Relaxed structures: Fm-3m VN(100) on Cmcm CrB(111)

8 cells of VN(100) on 4 of CrB(111), with [001] along [10-1]; the film is strained by +0.1% and −1.7% in the plane and +0.7% along its normal. The learned potential PET-MAD placed the film on the substrate, for up to three pairs of terminations. DFT then relaxed up to 6 Å on each side of the interface, with the rest of the substrate held and the rest of the film rigid, and the same atoms of each slab alone.

The interface (48 B, 48 Cr, 48 N and 48 V atoms), relaxed in r2SCAN+rVV10:
192
Lattice="4.1035 0 0 -0.0086 16.1118 0 0 0 36" pbc="T T F"
B 0.5 3.335 6.539
B 3.575 7.363 6.539
B 2.547 11.391 6.539
B 1.519 15.419 6.539
Cr 2.511 3.879 6.853
Cr 1.483 7.907 6.853
Cr 0.455 11.935 6.853
Cr 3.53 15.963 6.853
B 3.557 2.048 7.007
B 2.529 6.075 7.007
B 1.501 10.104 7.007
B 0.473 14.131 7.007
Cr 1.499 1.387 7.136
Cr 0.471 5.415 7.136
Cr 3.546 9.443 7.136
Cr 2.518 13.471 7.136
B 2.572 2.691 8.498
B 1.544 6.719 8.498
B 0.516 10.747 8.498
B 3.591 14.775 8.498
Cr 0.493 3.324 8.694
Cr 3.568 7.352 8.694
Cr 2.54 11.38 8.694
Cr 1.512 15.408 8.694
Cr 3.584 0.855 9.017
Cr 2.556 4.883 9.017
Cr 1.528 8.911 9.017
Cr 0.5 12.939 9.017
B 1.523 1.475 9.214
B 0.495 5.503 9.214
B 3.571 9.531 9.214
B 2.543 13.559 9.214
B 0.503 2.188 10.47
B 3.578 6.216 10.47
B 2.55 10.244 10.47
B 1.522 14.272 10.47
Cr 2.554 2.796 10.628
Cr 1.526 6.824 10.628
Cr 0.498 10.852 10.628
Cr 3.574 14.88 10.628
Cr 1.527 0.34 11.029
Cr 0.499 4.368 11.029
Cr 3.574 8.396 11.029
Cr 2.546 12.424 11.029
B 3.579 0.946 11.189
B 2.551 4.973 11.189
B 1.523 9.001 11.189
B 0.495 13.029 11.189
B 2.555 1.667 12.44
B 1.527 5.695 12.44
B 0.499 9.723 12.44
B 3.575 13.751 12.44
Cr 0.503 2.273 12.599
Cr 3.579 6.301 12.599
Cr 2.551 10.329 12.599
Cr 1.523 14.357 12.599
Cr 2.571 3.853 13.027
Cr 1.526 7.872 13.008
Cr 0.476 11.908 13.019
Cr 3.572 15.937 13.042
B 1.53 0.427 13.19
B 0.519 4.447 13.175
B 3.576 8.476 13.157
B 2.53 12.521 13.172
B 3.618 5.159 14.428
B 2.556 9.207 14.4
B 1.49 13.243 14.429
B 0.511 1.142 14.454
Cr 2.564 1.738 14.623
Cr 1.572 5.757 14.595
Cr 0.497 9.801 14.556
Cr 3.535 13.846 14.602
Cr 0.553 3.311 14.998
Cr 3.63 7.357 14.965
Cr 2.502 11.386 14.963
Cr 1.514 15.398 15.028
B 1.552 7.974 15.12
B 0.437 12.022 15.139
B 2.6 3.925 15.209
B 3.561 16.014 15.213
B 2.572 0.616 16.518
Cr 3.697 5.289 16.511
B 0.551 8.665 16.464
Cr 2.587 9.281 16.506
B 3.508 12.677 16.488
Cr 1.472 13.32 16.526
Cr 0.534 1.238 16.553
B 1.644 4.661 16.568
Cr 1.645 6.822 16.835
Cr 0.437 10.822 16.816
Cr 2.652 2.814 17.128
B 0.576 3.417 17.107
B 3.685 7.413 17.144
B 2.438 11.392 17.096
Cr 3.55 14.836 17.05
B 1.472 15.48 17.144
V 2.76 0.544 18.748
V 3.11 12.571 18.748
V 2.835 4.688 18.884
V 2.932 8.556 18.897
V 0.745 2.573 19.05
V 0.711 6.64 18.973
V 1.059 10.614 19
N 2.784 2.611 19.11
V 1.028 14.628 19.097
N 3.125 14.632 19.071
N 0.801 0.613 19.343
N 1.043 12.629 19.328
N 0.781 4.652 19.376
N 2.804 6.609 19.415
N 0.899 8.636 19.351
N 3.035 10.603 19.388
N 2.883 0.59 21.101
N 0.836 2.625 21.25
N 2.899 4.579 21.23
N 3.024 12.683 21.191
N 0.956 14.672 21.239
V 0.79 0.575 21.314
V 2.861 2.578 21.313
V 0.913 4.683 21.346
N 0.768 6.627 21.252
N 2.962 8.627 21.266
N 0.918 10.62 21.295
V 2.923 10.677 21.344
V 1.008 12.604 21.337
V 3.059 14.732 21.26
V 2.768 6.619 21.375
V 0.969 8.557 21.369
V 3.116 0.463 23.133
V 2.783 12.564 23.207
N 1.016 0.646 23.329
N 3.063 2.505 23.313
V 1.066 2.683 23.326
V 2.792 4.485 23.288
V 0.995 6.697 23.289
V 2.831 8.562 23.295
V 1.046 10.781 23.334
N 0.778 12.738 23.346
N 2.852 14.612 23.297
V 0.755 14.79 23.333
N 0.786 4.665 23.361
N 2.997 6.559 23.372
N 0.825 8.7 23.37
N 3.047 10.594 23.359
V 0.892 0.58 25.333
N 2.944 0.58 25.333
N 0.891 2.594 25.333
V 2.943 2.594 25.333
V 0.89 4.608 25.333
N 2.942 4.608 25.333
N 0.889 6.622 25.333
V 2.941 6.622 25.333
V 0.888 8.636 25.333
N 2.939 8.636 25.333
N 0.887 10.65 25.333
V 2.938 10.65 25.333
V 0.885 12.664 25.333
N 2.937 12.664 25.333
N 0.884 14.678 25.333
V 2.936 14.678 25.333
N 0.9 0.575 27.372
N 2.95 2.589 27.372
N 0.898 4.603 27.372
N 2.948 6.617 27.372
N 0.895 8.631 27.372
N 2.946 10.645 27.372
N 0.893 12.659 27.372
N 2.944 14.673 27.372
V 2.951 0.574 27.495
V 0.898 2.588 27.495
V 2.949 4.602 27.495
V 0.896 6.616 27.495
V 2.947 8.63 27.495
V 0.894 10.644 27.495
V 2.945 12.658 27.495
V 0.892 14.672 27.495
V 0.887 0.581 29.298
V 2.938 2.595 29.298
V 0.885 4.609 29.298
V 2.936 6.623 29.298
V 0.883 8.637 29.298
V 2.934 10.651 29.298
V 0.881 12.665 29.298
V 2.932 14.679 29.298
N 2.944 0.581 29.555
N 0.891 2.595 29.555
N 2.942 4.609 29.555
N 0.889 6.623 29.555
N 2.94 8.637 29.555
N 0.887 10.651 29.555
N 2.938 12.665 29.555
N 0.885 14.679 29.555

The strained slab of Fm-3m VN(100) alone (48 N and 48 V atoms), relaxed in r2SCAN+rVV10:
96
Lattice="4.1035 0 0 -0.0086 16.1118 0 0 0 24" pbc="T T F"
N 0.778 0.672 6.734
N 2.849 2.688 6.731
N 0.776 4.702 6.734
N 2.847 6.715 6.731
N 0.773 8.73 6.733
N 2.844 10.743 6.733
N 0.77 12.756 6.732
N 2.842 14.773 6.733
V 2.821 0.675 7.011
V 0.806 2.687 7.012
V 2.818 4.7 7.01
V 0.804 6.718 7.011
V 2.815 8.726 7.011
V 0.8 10.745 7.01
V 2.812 12.757 7.012
V 0.799 14.77 7.011
V 0.897 0.67 8.84
V 2.724 2.692 8.837
V 0.895 4.699 8.839
V 2.724 6.718 8.838
V 0.895 8.728 8.838
V 2.723 10.746 8.84
V 0.893 12.755 8.838
V 2.719 14.775 8.839
N 2.914 0.676 8.93
N 0.707 2.685 8.931
N 2.912 4.704 8.93
N 0.707 6.714 8.93
N 2.912 8.731 8.931
N 0.706 10.742 8.929
N 2.91 12.76 8.932
N 0.703 14.769 8.93
N 0.854 0.664 10.949
N 2.775 2.693 10.948
N 0.85 4.697 10.949
N 2.775 6.717 10.949
N 0.853 8.726 10.947
N 0.853 12.748 10.947
N 2.773 14.779 10.95
N 2.778 10.746 10.95
V 2.952 0.689 11.063
V 0.681 2.675 11.059
V 2.948 4.708 11.063
V 0.681 6.711 11.059
V 2.951 8.733 11.064
V 0.684 10.734 11.059
V 2.951 12.769 11.063
V 0.679 14.754 11.059
V 0.781 0.669 13.021
N 2.832 0.669 13.021
N 0.78 2.683 13.021
V 2.831 2.683 13.021
V 0.779 4.697 13.021
N 2.83 4.697 13.021
N 0.777 6.711 13.021
V 2.829 6.711 13.021
V 0.776 8.725 13.021
N 2.828 8.725 13.021
N 0.775 10.739 13.021
V 2.827 10.739 13.021
V 0.774 12.753 13.021
N 2.826 12.753 13.021
N 0.773 14.767 13.021
V 2.825 14.767 13.021
N 0.788 0.664 15.06
N 2.839 2.678 15.06
N 0.786 4.692 15.06
N 2.837 6.706 15.06
N 0.784 8.72 15.06
N 2.835 10.734 15.06
N 0.782 12.748 15.06
N 2.833 14.762 15.06
V 2.84 0.663 15.183
V 0.787 2.677 15.183
V 2.838 4.691 15.183
V 0.785 6.705 15.183
V 2.836 8.719 15.183
V 0.783 10.733 15.183
V 2.833 12.747 15.183
V 0.78 14.761 15.183
V 0.776 0.67 16.986
V 2.827 2.684 16.986
V 0.774 4.698 16.986
V 2.825 6.712 16.986
V 0.772 8.726 16.986
V 2.823 10.74 16.986
V 0.77 12.754 16.986
V 2.821 14.768 16.986
N 2.833 0.67 17.243
N 0.78 2.684 17.243
N 2.831 4.698 17.243
N 0.778 6.712 17.243
N 2.829 8.726 17.243
N 0.776 10.74 17.243
N 2.826 12.754 17.243
N 0.774 14.768 17.243
